Relaxed structures from a DFT study of an ordered monolayer of the phosphonic acid C4H11O3P (R-PO(OH)2 → RPO3H* + H*, R = butyl, H* on a surface anion) on bare wurtzite ZnO(10-10)

They can include metastable forms, forms that only their symmetry keeps from distorting, and reference structures, such as a clean host or a free molecule. Many lattices were held, and may come from another functional. Learned potentials proposed many of the starting structures, and made any amorphous part.

A slab (8 C, 22 H, 30 O, 2 P and 24 Zn atoms), relaxed in rev-vdW-DF2 with the first 24 atoms held:
86
Lattice="-6.4513 5.1962 0 -3.2257 -5.1962 0 0 0 36" pbc="T T F"
O -4.84 -3.225 1
O -8.066 1.972 1
O -4.84 1.972 1
Zn -8.07 0.163 1.344
Zn -4.844 0.163 1.344
Zn -1.618 0.163 1.344
Zn -3.227 -2.618 1.815
Zn -6.453 2.578 1.815
Zn -3.227 2.578 1.815
O -6.457 -0.655 1.964
O -3.231 -0.655 1.964
O -6.457 4.541 1.964
O -3.223 -3.256 3.765
O -6.449 1.941 3.765
O -3.223 1.941 3.765
Zn -6.452 -0.017 3.878
Zn -3.227 -0.017 3.878
Zn -6.452 5.179 3.878
Zn -4.836 -2.64 4.675
Zn -8.061 2.556 4.675
Zn -4.836 2.556 4.675
O -8.065 -0.666 4.758
O -4.839 -0.666 4.758
O -1.613 -0.666 4.758
O -4.849 -3.257 6.589
Zn -4.861 -0.02 6.642
Zn -1.597 -0.042 6.644
O -8.054 1.943 6.602
O -4.834 1.96 6.59
Zn -8.058 -0.044 6.666
O -3.235 -0.692 7.538
Zn -3.233 -2.68 7.571
Zn -6.438 2.538 7.599
Zn -3.225 2.584 7.57
O -6.453 4.536 7.63
O -6.443 -0.627 7.66
Zn -3.242 0 9.351
O -3.238 1.954 9.441
O -3.243 -3.27 9.48
O -6.413 1.93 9.492
Zn -6.396 5.135 9.532
Zn -6.495 -0.048 9.587
O -4.786 -0.71 10.41
O -1.653 -0.675 10.35
Zn -8.064 2.509 10.408
Zn -4.846 -2.735 10.496
O -8.075 -0.692 10.511
Zn -4.827 2.543 10.54
H -4.458 -0.466 11.335
H -1.972 -0.455 11.306
H -8.336 -0.364 11.87
O -5.213 -3.065 12.35
O -7.836 2.325 12.293
O -3.103 -0.178 12.406
O -4.559 1.894 12.368
O -8.609 -0.066 12.871
P -3.185 1.287 12.851
H -5.735 1.351 13.276
P -7.92 1.241 13.359
O -6.458 0.931 13.872
H -3.377 -3.031 14.348
H -5.838 -1.692 14.722
C -3.205 1.418 14.65
C -2.417 -3.384 14.768
H -4.355 3.249 14.774
H -1.458 -1.445 14.864
H -4.011 0.757 15.016
H -2.25 0.991 15.005
C -6.621 -2.343 15.153
H -9.079 0.939 15.412
C -1.709 -2.273 15.552
H -7.202 2.537 15.946
H -3.487 -1.299 16.302
C -6.588 -2.249 16.68
C -2.563 -1.749 16.708
H -6.04 -0.137 16.748
H -7.785 -0.438 16.893
H -5.621 -2.638 17.05
H -1.475 0.126 16.969
H -4.142 2.286 17.105
C -6.791 -0.819 17.182
H -2.886 -2.6 17.337
C -1.821 -0.731 17.572
H -0.932 -1.185 18.04
H -6.715 -0.759 18.28
H -2.461 -0.334 18.375

A slab (8 C, 22 H, 30 O, 2 P and 24 Zn atoms), relaxed in rev-vdW-DF2 with the first 24 atoms held:
86
Lattice="9.677 0 0 0 5.1962 0 0 0 36" pbc="T T F"
O 1.611 1.972 1
O 4.837 1.972 1
O 8.062 1.972 1
Zn 1.607 0.163 1.344
Zn 4.833 0.163 1.344
Zn 8.059 0.163 1.344
Zn 3.224 2.578 1.815
Zn 6.45 2.578 1.815
Zn 9.676 2.578 1.815
O 3.22 4.541 1.964
O 6.446 4.541 1.964
O 9.671 4.541 1.964
O 0.003 1.941 3.765
O 3.228 1.941 3.765
O 6.454 1.941 3.765
Zn -0.001 5.179 3.878
Zn 3.225 5.179 3.878
Zn 6.45 5.179 3.878
Zn 1.616 2.556 4.675
Zn 4.841 2.556 4.675
Zn 8.067 2.556 4.675
O 1.612 4.53 4.758
O 4.838 4.53 4.758
O 8.064 4.53 4.758
O 1.603 1.948 6.597
O 4.849 1.947 6.588
O 8.059 1.952 6.61
Zn 1.604 5.166 6.634
Zn 4.877 5.164 6.642
Zn 8.057 5.16 6.662
O 3.237 4.516 7.533
Zn 3.231 2.528 7.572
Zn 9.676 2.545 7.598
Zn 6.441 2.555 7.603
O 0.01 4.537 7.606
O 6.455 4.548 7.656
Zn 3.255 5.152 9.367
O 0.008 1.939 9.508
O 3.229 1.919 9.455
O 6.401 1.947 9.49
Zn 0.011 5.16 9.483
Zn 6.479 5.177 9.561
O 1.652 4.471 10.368
O 4.825 4.488 10.419
O 8.097 4.484 10.397
Zn 1.626 2.462 10.518
Zn 8.049 2.51 10.478
Zn 4.839 2.467 10.572
H 1.968 4.765 11.295
H 4.438 4.778 11.33
H 8.405 4.769 11.494
O 7.601 2.038 12.278
O 3.22 5.146 12.29
O 1.828 2.073 12.41
O 4.41 2.19 12.422
O 8.939 5.077 12.578
P 3.171 1.378 12.861
P 8.305 1.099 13.269
H 0.562 2.035 13.508
H 6.283 0.107 13.864
O 9.429 1.858 14.093
C 7.08 0.576 14.473
H 1.567 4.973 14.628
C 3.111 1.317 14.668
H 6.637 1.477 14.932
H 4.141 1.435 15.045
H 2.542 2.199 15.005
H 8.171 3.983 15.022
H 3.185 4.386 15.022
C 2.481 0.021 15.2
C 7.6 4.785 15.523
H 5.77 3.648 15.643
H 8.308 0.103 16.199
C 6.459 4.168 16.337
C 2.132 0.116 16.686
H 0.785 3.596 16.667
H 1.361 0.897 16.818
H 5.864 4.972 16.811
H 7.572 2.396 16.961
H 2.427 3.224 17.244
H 3.018 0.457 17.256
C 1.631 3.987 17.257
C 6.96 3.197 17.407
H 6.125 2.725 17.949
H 7.591 3.716 18.147
H 1.294 4.095 18.3

A slab (8 C, 22 H, 30 O, 2 P and 24 Zn atoms), relaxed in rev-vdW-DF2 with the first 24 atoms held:
86
Lattice="9.677 0 0 0 5.1962 0 0 0 36" pbc="T T F"
O 1.611 1.972 1
O 4.837 1.972 1
O 8.062 1.972 1
Zn 1.607 0.163 1.344
Zn 4.833 0.163 1.344
Zn 8.059 0.163 1.344
Zn 3.224 2.578 1.815
Zn 6.45 2.578 1.815
Zn 9.676 2.578 1.815
O 3.22 4.541 1.964
O 6.446 4.541 1.964
O 9.671 4.541 1.964
O 0.003 1.941 3.765
O 3.228 1.941 3.765
O 6.454 1.941 3.765
Zn -0.001 5.179 3.878
Zn 3.225 5.179 3.878
Zn 6.45 5.179 3.878
Zn 1.616 2.556 4.675
Zn 4.841 2.556 4.675
Zn 8.067 2.556 4.675
O 1.612 4.53 4.758
O 4.838 4.53 4.758
O 8.064 4.53 4.758
O 1.614 1.95 6.595
O 4.858 1.944 6.585
O 8.071 1.96 6.614
Zn 1.608 5.167 6.635
Zn 4.844 5.161 6.646
Zn 8.049 5.173 6.644
Zn 0.017 2.545 7.609
Zn 3.244 2.52 7.593
Zn 6.445 2.543 7.614
O 3.219 4.514 7.566
O 6.451 4.542 7.628
O 9.668 4.541 7.594
Zn 0.004 5.194 9.435
Zn 3.192 5.164 9.41
Zn 6.426 0.007 9.483
O 3.281 1.919 9.455
O 0.055 1.965 9.521
O 6.436 1.969 9.507
O 1.574 4.472 10.406
O 8.075 4.477 10.424
O 4.808 4.57 10.404
Zn 8.077 2.473 10.521
Zn 1.705 2.457 10.607
Zn 4.853 2.554 10.708
H 4.587 4.925 11.333
H 1.597 4.993 11.285
H 8.106 5.011 11.282
O 8.223 1.258 12.118
O 3.321 2.797 12.061
O 1.572 1.086 12.261
O 6.143 2.65 12.314
O 3.999 0.395 12.69
P 2.952 1.513 12.856
P 7.052 1.676 13.061
H 5.312 0.345 13.274
O 6.316 0.389 13.583
H 8.496 4.23 13.659
H 0.025 2.946 13.852
C 8.836 3.431 14.34
H 3.917 3.841 14.441
C 7.724 2.415 14.55
C 2.854 1.961 14.609
H 0.368 0.656 14.785
H 1.862 2.404 14.788
H 4.937 2.469 14.855
C 3.956 2.926 15.056
H 6.875 2.892 15.066
H 1.573 4.604 15.089
H 2.904 1.032 15.195
H 8.064 1.582 15.19
C 0.669 5.076 15.505
C 9.244 4.048 15.676
H 8.353 4.513 16.139
H 9.566 3.247 16.369
H 4.887 5.186 16.354
H 0.942 0.367 16.455
C 3.855 3.27 16.544
H 2.848 3.673 16.758
H 5.93 3.859 16.895
C 4.916 4.281 16.983
H 3.946 2.346 17.145
H 4.775 4.588 18.032

A slab (4 C, 11 H, 19 O, 1 P and 16 Zn atoms), relaxed in rev-vdW-DF2 with the first 16 atoms held:
51
Lattice="6.4513 0 0 0 5.1962 0 0 0 36" pbc="T T F"
O 1.611 1.972 1
O 4.837 1.972 1
Zn 1.607 0.163 1.344
Zn 4.833 0.163 1.344
Zn 3.224 2.578 1.815
Zn 6.45 2.578 1.815
O 3.22 4.541 1.964
O 6.446 4.541 1.964
O 0.003 1.941 3.765
O 3.228 1.941 3.765
Zn 3.225 5.179 3.878
Zn 6.45 5.179 3.878
Zn 1.616 2.556 4.675
Zn 4.841 2.556 4.675
O 1.612 4.53 4.758
O 4.838 4.53 4.758
O 1.644 1.949 6.604
O 4.813 1.947 6.597
Zn 1.654 5.162 6.645
Zn 4.801 5.162 6.643
Zn 6.451 2.525 7.549
O 0.001 4.512 7.51
Zn 3.233 2.552 7.64
O 3.228 4.549 7.686
Zn 6.444 5.145 9.341
O 6.438 1.913 9.426
O 3.241 1.954 9.551
Zn 3.234 5.179 9.589
O 1.575 4.479 10.386
O 4.879 4.471 10.409
Zn 1.588 2.468 10.51
Zn 4.867 2.462 10.576
H 1.168 4.755 11.308
H 5.296 4.762 11.325
O 0.007 5.088 12.254
O 1.31 2.07 12.355
O 5.172 2.065 12.426
P 0.028 1.332 12.833
H 2.605 0.423 13.665
H 2.853 3.216 14.305
C 0.121 1.192 14.636
H 0.595 4.289 14.597
C 2.488 0.124 14.721
H 4.317 4.117 14.727
H 5.538 1.063 14.996
H 0.496 2.147 15.04
C 3.245 4.013 14.957
C 0.999 0.003 15.071
H 2.935 0.945 15.312
H 3.153 3.677 16.005
H 0.892 5.066 16.163

A slab (4 C, 11 H, 19 O, 1 P and 16 Zn atoms), relaxed in rev-vdW-DF2 with the first 16 atoms held:
51
Lattice="-3.2257 5.1962 0 -3.2257 -5.1962 0 0 0 36" pbc="T T F"
O -4.84 1.972 1
O -1.615 1.972 1
Zn -4.844 0.163 1.344
Zn -1.618 0.163 1.344
Zn -3.227 -2.618 1.815
Zn -3.227 2.578 1.815
O -3.231 -0.655 1.964
O -3.231 4.541 1.964
O -3.223 -3.255 3.765
O -3.223 1.941 3.765
Zn -3.227 -0.017 3.878
Zn -3.227 5.179 3.878
Zn -4.836 2.556 4.675
Zn -1.61 2.556 4.675
O -4.839 -0.666 4.758
O -1.613 -0.666 4.758
Zn -4.834 -0.033 6.642
O -4.845 1.95 6.593
O -1.606 1.95 6.597
Zn -1.607 -0.032 6.654
Zn -3.225 -2.674 7.612
O -3.222 -0.684 7.583
Zn -3.226 2.569 7.557
O -3.218 4.562 7.625
Zn -3.305 -0.036 9.436
O -3.254 1.939 9.422
O -3.217 -3.256 9.534
Zn -6.343 -0.046 9.524
O -1.616 -0.647 10.366
O -4.801 -0.728 10.498
Zn -4.834 2.535 10.486
Zn -1.654 2.519 10.498
H -1.657 -0.182 11.248
H -4.361 -0.378 11.875
O -1.965 1.387 12.104
O -4.341 2.343 12.345
O -3.902 -0.142 12.8
P -3.319 1.322 12.87
H -2.26 -2.234 14.434
C -2.981 1.61 14.612
H -2.443 2.573 14.669
H -2.26 0.824 14.897
H -4.823 0.706 15.327
C -1.852 -2.339 15.453
C -4.207 1.6 15.539
H -1.212 -1.451 15.624
H -3.63 -3.244 16.33
H -3.628 -1.467 16.384
C -2.988 -2.359 16.474
H -3.845 1.486 16.578
H -2.602 -2.395 17.506

A slab (4 C, 11 H, 19 O, 1 P and 16 Zn atoms), relaxed in rev-vdW-DF2 with the first 16 atoms held:
51
Lattice="6.4513 0 0 0 5.1962 0 0 0 36" pbc="T T F"
O 1.611 1.972 1
O 4.837 1.972 1
Zn 1.607 0.163 1.344
Zn 4.833 0.163 1.344
Zn 3.224 2.578 1.815
Zn 6.45 2.578 1.815
O 3.22 4.541 1.964
O 6.446 4.541 1.964
O 0.003 1.941 3.765
O 3.228 1.941 3.765
Zn 3.225 5.179 3.878
Zn 6.45 5.179 3.878
Zn 1.616 2.556 4.675
Zn 4.841 2.556 4.675
O 1.612 4.53 4.758
O 4.838 4.53 4.758
O 1.645 1.953 6.603
O 4.814 1.951 6.596
Zn 1.653 5.167 6.644
Zn 4.803 5.166 6.642
Zn 0 2.533 7.548
O 0.001 4.52 7.511
Zn 3.235 2.559 7.637
O 3.229 4.555 7.68
Zn 6.443 5.16 9.341
O 6.439 1.926 9.426
O 3.245 1.964 9.549
Zn 3.235 5.191 9.581
O 1.579 4.49 10.374
O 4.875 4.483 10.401
Zn 1.591 2.481 10.505
Zn 4.868 2.476 10.58
H 1.175 4.768 11.295
H 5.291 4.779 11.314
O 0.006 5.11 12.231
O 1.315 2.09 12.35
O 5.18 2.09 12.434
P 0.035 1.348 12.826
H 2.584 0.31 13.55
H 2.849 3.139 14.28
C 2.499 0.062 14.623
C 0.15 1.179 14.624
H 4.324 4.05 14.631
H 0.582 4.265 14.572
C 3.257 3.958 14.892
H 5.572 1.055 14.998
H 0.543 2.122 15.037
C 1.022 5.169 15.026
H 2.971 0.906 15.159
H 3.19 3.663 15.954
H 0.955 5.044 16.122

A slab (8 C, 22 H, 46 O, 2 P and 40 Zn atoms), relaxed in rev-vdW-DF2 with the first 40 atoms held:
118
Lattice="3.2257 10.3924 0 -6.4513 5.1962 0 0 0 36" pbc="T T F"
O -1.615 1.972 1
O -4.84 7.168 1
O -1.615 7.168 1
O 1.611 7.168 1
O -1.615 12.364 1
Zn -4.844 5.359 1.344
Zn -1.618 5.359 1.344
Zn 1.607 5.359 1.344
Zn -1.618 10.555 1.344
Zn 1.607 10.555 1.344
Zn -0.001 2.578 1.815
Zn -3.227 7.774 1.815
Zn -0.001 7.774 1.815
Zn -3.227 12.97 1.815
Zn -0.001 12.97 1.815
O -3.231 4.541 1.964
O -0.005 4.541 1.964
O -3.231 9.737 1.964
O -0.005 9.737 1.964
O -3.231 14.933 1.964
O 0.003 1.941 3.765
O -3.223 7.137 3.765
O 0.003 7.137 3.765
O -3.223 12.333 3.765
O 0.003 12.333 3.765
Zn -3.227 5.179 3.878
Zn -0.001 5.179 3.878
Zn -3.227 10.376 3.878
Zn -0.001 10.376 3.878
Zn -3.227 15.572 3.878
Zn -1.61 2.556 4.675
Zn -4.836 7.752 4.675
Zn -1.61 7.752 4.675
Zn 1.616 7.752 4.675
Zn -1.61 12.948 4.675
O -4.839 4.53 4.758
O -1.613 4.53 4.758
O -4.839 9.726 4.758
O -1.613 9.726 4.758
O 1.612 9.726 4.758
O -1.617 1.949 6.617
Zn -4.842 5.159 6.648
Zn 1.603 5.187 6.637
O -4.836 7.14 6.584
O -1.583 7.138 6.598
O 1.59 7.164 6.599
Zn -1.6 10.359 6.65
O -1.625 12.339 6.586
Zn -1.598 5.151 6.654
Zn 1.589 10.349 6.663
Zn -3.211 7.749 7.535
Zn 0.02 2.546 7.572
O -3.228 4.518 7.577
O 0.022 4.535 7.616
Zn 0.001 7.759 7.639
O -3.233 9.734 7.571
Zn -0.028 12.922 7.581
Zn -3.239 12.961 7.565
O -3.228 14.949 7.602
O -0.019 9.752 7.656
Zn -3.146 5.21 9.437
O -3.227 7.18 9.419
Zn -3.217 10.364 9.417
O -3.228 12.321 9.426
O 0.02 1.931 9.5
Zn -0.04 5.178 9.506
O 0.014 7.15 9.544
Zn 3.113 10.328 9.506
O -0.062 12.307 9.518
Zn 0.052 10.305 9.597
Zn -1.633 2.673 10.196
O -1.619 4.54 10.386
O -4.816 4.565 10.363
O -4.828 9.67 10.449
O -1.654 9.667 10.448
Zn -1.621 7.624 10.523
Zn -4.817 7.663 10.504
O 1.616 9.694 10.494
Zn -1.662 12.937 10.478
Zn 1.646 7.787 10.564
H -4.777 5.007 11.254
H -4.774 10.221 11.289
H -1.848 9.953 11.415
O -4.511 6.621 12.15
O 1.946 6.576 12.093
O -2.155 12.803 12.34
H -2.189 2.283 12.354
O -1.991 7.136 12.356
H -1.315 4.652 12.721
H -0.439 2.287 12.829
O -2.528 10.334 12.797
P -3.148 11.746 12.875
P -3.331 7.017 13.092
C -1.46 2.539 13.16
H -3.744 4.044 13.248
H -3.193 9.2 13.433
C -1.594 4.006 13.568
O -3.692 8.361 13.823
H -1.714 1.847 13.981
C -3.017 4.339 14.025
H -0.881 4.22 14.386
C -3.238 5.804 14.424
C -3.495 12.137 14.601
H -3.805 13.196 14.634
H -3.264 3.713 14.902
H -4.368 11.533 14.905
H -4.189 5.917 14.973
H -2.438 6.157 15.098
H -1.402 12.374 15.106
H -2.072 10.795 15.525
C -2.296 11.876 15.521
H -2.739 13.445 16.94
C -2.526 12.361 16.953
H -3.43 11.875 17.362
H -0.422 12.575 17.483
H -1.119 10.997 17.908
C -1.33 12.078 17.86
H -1.504 12.433 18.887

A slab (8 C, 22 H, 46 O, 2 P and 40 Zn atoms), relaxed in rev-vdW-DF2 with the first 40 atoms held:
118
Lattice="-12.9026 5.1962 0 -3.2257 -5.1962 0 0 0 36" pbc="T T F"
O -8.066 -3.225 1
O -4.84 -3.225 1
O -14.517 1.971 1
O -11.291 1.972 1
O -8.066 1.972 1
Zn -14.521 0.163 1.344
Zn -11.295 0.163 1.344
Zn -8.07 0.163 1.344
Zn -4.844 0.163 1.344
Zn -1.618 0.163 1.344
Zn -6.453 -2.618 1.815
Zn -3.227 -2.618 1.815
Zn -12.904 2.578 1.815
Zn -9.678 2.578 1.815
Zn -6.453 2.578 1.815
O -12.908 -0.656 1.964
O -9.682 -0.656 1.964
O -6.457 -0.656 1.964
O -3.231 -0.656 1.964
O -12.908 4.541 1.964
O -6.449 -3.256 3.765
O -3.223 -3.256 3.765
O -12.9 1.941 3.765
O -9.674 1.941 3.765
O -6.449 1.941 3.765
Zn -12.903 -0.017 3.878
Zn -9.678 -0.017 3.878
Zn -6.452 -0.017 3.878
Zn -3.227 -0.017 3.878
Zn -12.903 5.179 3.878
Zn -8.061 -2.64 4.675
Zn -4.836 -2.64 4.675
Zn -14.513 2.556 4.675
Zn -11.287 2.556 4.675
Zn -8.061 2.556 4.675
O -11.29 -0.666 4.758
O -8.065 -0.666 4.758
O -4.839 -0.666 4.758
O -1.613 -0.666 4.758
O -11.29 4.53 4.758
O -4.821 -3.24 6.62
Zn -14.513 -0.022 6.648
Zn -11.293 -0.022 6.636
Zn -8.062 -0.021 6.647
O -4.843 1.928 6.58
O -14.501 1.961 6.592
O -11.277 1.956 6.59
O -8.069 1.955 6.593
Zn -4.822 -0.06 6.658
Zn -1.628 -0.038 6.667
Zn -6.451 2.591 7.531
Zn -6.472 -2.682 7.561
Zn -3.183 -2.633 7.592
O -12.898 -0.67 7.582
O -6.456 -0.691 7.585
O -9.677 -0.621 7.611
Zn -9.676 2.54 7.602
Zn -12.887 2.581 7.568
O -12.895 4.567 7.601
O -3.233 -0.64 7.669
Zn -12.818 -0.008 9.435
Zn -6.371 0.026 9.414
O -12.851 1.957 9.431
O -6.421 1.984 9.401
O -6.477 -3.257 9.511
O -3.169 -3.268 9.519
Zn -0.099 -0.059 9.51
Zn -9.776 -0.026 9.506
O -9.677 1.954 9.52
Zn -3.19 -0.071 9.649
Zn -4.811 -2.509 10.132
O -8.046 -0.62 10.349
O -14.488 -0.632 10.368
Zn -8.075 -2.628 10.462
O -11.311 -0.708 10.483
O -1.6 -0.713 10.483
O -4.886 -0.648 10.51
Zn -8.028 2.546 10.473
Zn -11.277 2.557 10.489
Zn -14.431 2.575 10.55
H -14.452 -0.166 11.249
H -8.008 -0.153 11.23
H -11.725 -0.384 11.851
H -5.344 -0.342 11.953
O -14.097 1.403 12.129
O -7.706 1.421 12.075
O -8.547 -2.826 12.324
O -11.706 2.324 12.36
O -12.174 -0.159 12.79
O -5.797 -0.088 12.86
P -12.737 1.31 12.88
P -6.369 1.386 12.867
H -7.686 -1.81 14.361
H -10.415 2.764 14.434
C -13.041 1.574 14.635
C -6.738 1.757 14.584
H -7.335 2.687 14.572
H -13.553 2.547 14.724
H -13.773 0.799 14.92
H -7.415 0.951 14.914
H -11.235 0.592 15.338
H -4.814 1.061 15.318
C -8.015 -1.968 15.4
C -10.871 2.729 15.436
C -11.803 1.517 15.545
C -5.521 1.888 15.514
H -11.475 3.652 15.53
H -8.731 -1.155 15.631
H -6.082 -2.679 16.107
C -6.815 -1.89 16.343
H -6.295 -0.924 16.259
H -9.098 3.565 16.405
H -9.19 1.79 16.463
C -9.788 2.714 16.515
H -12.158 1.434 16.589
H -5.867 1.756 16.555
H -7.119 -2.021 17.394
H -10.228 2.766 17.525

A slab (40 O and 40 Zn atoms), relaxed in rev-vdW-DF2 with the first 40 atoms held:
80
Lattice="-12.9026 5.1962 0 -3.2257 -5.1962 0 0 0 36" pbc="T T F"
O -8.066 -3.225 1
O -4.84 -3.225 1
O -14.517 1.971 1
O -11.292 1.971 1
O -8.066 1.971 1
Zn -14.521 0.163 1.344
Zn -11.295 0.163 1.344
Zn -8.07 0.163 1.344
Zn -4.844 0.163 1.344
Zn -1.618 0.163 1.344
Zn -6.453 -2.618 1.815
Zn -3.227 -2.618 1.815
Zn -12.904 2.578 1.815
Zn -9.678 2.578 1.815
Zn -6.453 2.578 1.815
O -12.908 -0.655 1.964
O -9.682 -0.655 1.964
O -6.457 -0.655 1.964
O -3.231 -0.655 1.964
O -12.908 4.541 1.964
O -6.449 -3.255 3.765
O -3.223 -3.255 3.765
O -12.9 1.941 3.765
O -9.674 1.941 3.765
O -6.449 1.941 3.765
Zn -12.904 -0.017 3.878
Zn -9.678 -0.017 3.878
Zn -6.452 -0.017 3.878
Zn -3.227 -0.017 3.878
Zn -12.904 5.179 3.878
Zn -8.061 -2.64 4.675
Zn -4.836 -2.64 4.675
Zn -14.513 2.556 4.675
Zn -11.287 2.556 4.675
Zn -8.061 2.556 4.675
O -11.29 -0.666 4.758
O -8.065 -0.666 4.758
O -4.839 -0.666 4.758
O -1.613 -0.666 4.758
O -11.29 4.53 4.758
O -4.835 -3.264 6.584
O -14.514 1.937 6.587
O -11.287 1.935 6.586
O -8.063 1.935 6.586
O -4.837 1.934 6.585
Zn -11.285 -0.052 6.674
Zn -8.06 -0.052 6.672
Zn -4.834 -0.052 6.674
Zn -1.609 -0.056 6.672
Zn -14.513 -0.05 6.672
Zn -6.449 -2.631 7.51
Zn -3.224 -2.626 7.512
Zn -12.9 2.571 7.512
Zn -9.676 2.572 7.512
Zn -6.449 2.568 7.511
O -12.899 -0.652 7.628
O -9.672 -0.656 7.629
O -6.448 -0.657 7.628
O -3.222 -0.655 7.631
O -12.899 4.543 7.63
O -6.447 -3.257 9.444
O -3.227 -3.257 9.443
O -12.898 1.94 9.443
O -9.676 1.934 9.442
O -6.448 1.935 9.442
Zn -12.898 -0.032 9.6
Zn -9.675 -0.04 9.602
Zn -6.45 -0.037 9.598
Zn -3.221 -0.033 9.605
Zn -12.901 5.163 9.602
Zn -8.061 -2.448 10.125
Zn -4.838 -2.442 10.127
Zn -1.611 -2.449 10.119
Zn -8.061 2.746 10.12
Zn -11.285 2.755 10.12
O -14.511 -0.616 10.475
O -11.288 -0.625 10.474
O -8.061 -0.622 10.476
O -4.837 -0.617 10.474
O -1.61 -0.624 10.473

A slab (8 C, 22 H, 46 O, 2 P and 40 Zn atoms), relaxed in rev-vdW-DF2 with the first 40 atoms held:
118
Lattice="-12.9026 5.1962 0 -3.2257 -5.1962 0 0 0 36" pbc="T T F"
O -8.066 -3.225 1
O -4.84 -3.225 1
O -14.517 1.971 1
O -11.291 1.972 1
O -8.066 1.972 1
Zn -14.521 0.163 1.344
Zn -11.295 0.163 1.344
Zn -8.07 0.163 1.344
Zn -4.844 0.163 1.344
Zn -1.618 0.163 1.344
Zn -6.453 -2.618 1.815
Zn -3.227 -2.618 1.815
Zn -12.904 2.578 1.815
Zn -9.678 2.578 1.815
Zn -6.453 2.578 1.815
O -12.908 -0.656 1.964
O -9.682 -0.656 1.964
O -6.457 -0.656 1.964
O -3.231 -0.656 1.964
O -12.908 4.541 1.964
O -6.449 -3.256 3.765
O -3.223 -3.256 3.765
O -12.9 1.941 3.765
O -9.674 1.941 3.765
O -6.449 1.941 3.765
Zn -12.903 -0.017 3.878
Zn -9.678 -0.017 3.878
Zn -6.452 -0.017 3.878
Zn -3.227 -0.017 3.878
Zn -12.903 5.179 3.878
Zn -8.061 -2.64 4.675
Zn -4.836 -2.64 4.675
Zn -14.513 2.556 4.675
Zn -11.287 2.556 4.675
Zn -8.061 2.556 4.675
O -11.29 -0.666 4.758
O -8.065 -0.666 4.758
O -4.839 -0.666 4.758
O -1.613 -0.666 4.758
O -11.29 4.53 4.758
O -4.844 -3.269 6.581
Zn -11.289 -0.028 6.648
Zn -8.067 -0.023 6.638
Zn -4.838 -0.024 6.649
O -14.497 1.954 6.617
O -11.274 1.956 6.591
O -8.05 1.954 6.591
O -4.848 1.953 6.594
Zn -1.597 -0.062 6.658
Zn -14.531 -0.04 6.669
Zn -6.455 -2.61 7.529
Zn -3.245 -2.685 7.558
O -9.673 -0.675 7.581
O -3.23 -0.693 7.586
O -12.897 -0.636 7.601
O -6.453 -0.624 7.614
Zn -6.453 2.533 7.61
Zn -12.859 2.56 7.588
Zn -9.661 2.574 7.572
O -12.911 4.551 7.669
O -6.425 -3.219 9.398
Zn -9.596 -0.021 9.434
Zn -3.14 0.018 9.418
O -9.622 1.945 9.434
O -3.249 -3.267 9.504
Zn -13.005 -0.068 9.511
Zn -6.553 -0.03 9.509
O -12.848 1.92 9.514
O -6.456 1.95 9.531
Zn -12.872 5.115 9.651
Zn -1.586 -2.517 10.133
O -4.82 -0.622 10.347
Zn -4.848 -2.632 10.445
O -11.265 -0.644 10.371
Zn -8.026 -2.665 10.481
O -8.087 -0.72 10.482
O -1.664 -0.658 10.519
Zn -8.057 2.546 10.51
Zn -11.209 2.567 10.542
O -11.28 4.475 10.484
H -11.229 -0.164 11.245
H -4.778 -0.167 11.234
H -8.51 -0.405 11.828
H -2.111 -0.343 11.993
O -10.887 1.387 12.117
O -4.463 1.41 12.091
O -5.307 -2.82 12.305
O -8.494 2.297 12.379
O -8.972 -0.191 12.768
P -6.346 -3.796 12.874
O -2.545 -0.074 12.898
P -9.532 1.277 12.876
H -7.366 -2.475 14.509
C -6.667 -3.329 14.579
C -9.861 1.502 14.631
H -7.215 2.592 14.56
H -10.302 2.508 14.749
H -4.821 -2.22 14.757
H -10.656 0.773 14.864
H -3.99 1.042 15.064
H -8.131 0.375 15.298
C -5.41 -2.931 15.363
H -4.767 -3.816 15.515
C -8.654 1.312 15.563
C -7.659 2.476 15.563
H -11.434 -1.781 15.766
H -6 1.356 16.431
H -6.423 -1.433 16.542
H -9.072 -2.076 16.604
H -9.038 1.172 16.59
C -6.565 2.286 16.612
C -5.742 -2.289 16.712
H -3.933 -1.08 16.842
H -6.302 -3.005 17.341
C -4.494 -1.808 17.452
H -6.992 2.219 17.627
H -3.814 -2.646 17.672
H -4.75 -1.322 18.406
